Relaxed structures from a DFT study of perovskite SrTiO3 with 4 Ba for Sr in 8 formula units; one quasi-random cell, (001) film clamped to the lattice of SrMoO3

They can include metastable forms, forms that only their symmetry keeps from distorting, and reference structures, such as a clean host or a free molecule. Many lattices were held, and may come from another functional. Learned potentials proposed many of the starting structures, and made any amorphous part.

A crystal, started in the perovskite structure (BaSrTi2O6), relaxed in PBEsol while clamped as a (001) film:
{"group": "Cc", "cell": {"a": 11.175, "b": 11.175, "c": 7.856, "beta": 90.11}, "sites": [["Ba", "4a", 0.0012, 0.4999, 0.0005], ["Ba", "4a", 0.2509, 0.2502, 0.0006], ["O", "4a", 0.1171, 0.1225, 0.7539], ["O", "4a", 0.1179, 0.1233, 0.2551], ["O", "4a", 0.1214, 0.3715, 0.2561], ["O", "4a", 0.1215, 0.3715, 0.7513], ["O", "4a", 0.2412, 0.0017, 0.5047], ["O", "4a", 0.2485, 0.4989, 0.5048], ["O", "4a", 0.3675, 0.1256, 0.751], ["O", "4a", 0.3676, 0.1254, 0.2562], ["O", "4a", 0.371, 0.3765, 0.2573], ["O", "4a", 0.3719, 0.3774, 0.752], ["O", "4a", 0.4934, 0.2534, 0.5048], ["O", "4a", 0.4963, 0.2543, 0.0047], ["Sr", "4a", 0.0035, 0.0002, 0.9987], ["Sr", "4a", 0.2544, 0.2507, 0.4984], ["Ti", "4a", 0.0058, 0.2474, 0.248], ["Ti", "4a", 0.0059, 0.2474, 0.747], ["Ti", "4a", 0.2534, 0.0003, 0.7471], ["Ti", "4a", 0.258, 0.4999, 0.7478]]}

A crystal, started in the perovskite structure (BaSrTi2O6), relaxed in r2SCAN+rVV10 while clamped as a (001) film:
{"group": "Cc", "cell": {"a": 11.203, "b": 11.203, "c": 7.874, "beta": 90.11}, "sites": [["Ba", "4a", 0.001, 0.4999, 0.0006], ["Ba", "4a", 0.2507, 0.2501, 0.0008], ["O", "4a", 0.1171, 0.1226, 0.7534], ["O", "4a", 0.1178, 0.1233, 0.2551], ["O", "4a", 0.1216, 0.371, 0.256], ["O", "4a", 0.1217, 0.371, 0.7509], ["O", "4a", 0.2411, 0.0018, 0.5048], ["O", "4a", 0.2492, 0.4986, 0.5047], ["O", "4a", 0.3673, 0.1255, 0.7505], ["O", "4a", 0.3673, 0.1253, 0.2562], ["O", "4a", 0.3714, 0.377, 0.2569], ["O", "4a", 0.3721, 0.3777, 0.7518], ["O", "4a", 0.4935, 0.2538, 0.5048], ["O", "4a", 0.4968, 0.2546, 0.0047], ["Sr", "4a", 0.0029, 0.0002, 0.9993], ["Sr", "4a", 0.2536, 0.2505, 0.499], ["Ti", "4a", 0.0058, 0.2471, 0.2481], ["Ti", "4a", 0.0059, 0.2471, 0.7471], ["Ti", "4a", 0.2532, 0.0002, 0.7472], ["Ti", "4a", 0.2583, 0.4999, 0.748]]}

A crystal, started in the perovskite structure (BaSrTi2O6), relaxed in LDA while clamped as a (001) film:
{"group": "Cc", "cell": {"a": 11.085, "b": 11.085, "c": 7.771, "beta": 90.01}, "sites": [["Ba", "4a", 0.2496, 0.2499, 0.0022], ["Ba", "4a", 0.4993, 0.0001, 0.0023], ["O", "4a", 0.0035, 0.2456, 0.0016], ["O", "4a", 0.0061, 0.2467, 0.5016], ["O", "4a", 0.1276, 0.1231, 0.2544], ["O", "4a", 0.1277, 0.1233, 0.7486], ["O", "4a", 0.1317, 0.374, 0.7489], ["O", "4a", 0.1317, 0.374, 0.2545], ["O", "4a", 0.251, 0.001, 0.5016], ["O", "4a", 0.2586, 0.4983, 0.5016], ["O", "4a", 0.3776, 0.1282, 0.2544], ["O", "4a", 0.3776, 0.1282, 0.7489], ["O", "4a", 0.3817, 0.3773, 0.7507], ["O", "4a", 0.3819, 0.3774, 0.2524], ["Sr", "4a", 0.2464, 0.2493, 0.5026], ["Sr", "4a", 0.4973, 0.4998, 0.0026], ["Ti", "4a", 0.2432, 0, 0.2527], ["Ti", "4a", 0.2479, 0.5, 0.2529], ["Ti", "4a", 0.4955, 0.2526, 0.2532], ["Ti", "4a", 0.4955, 0.2526, 0.7523]]}
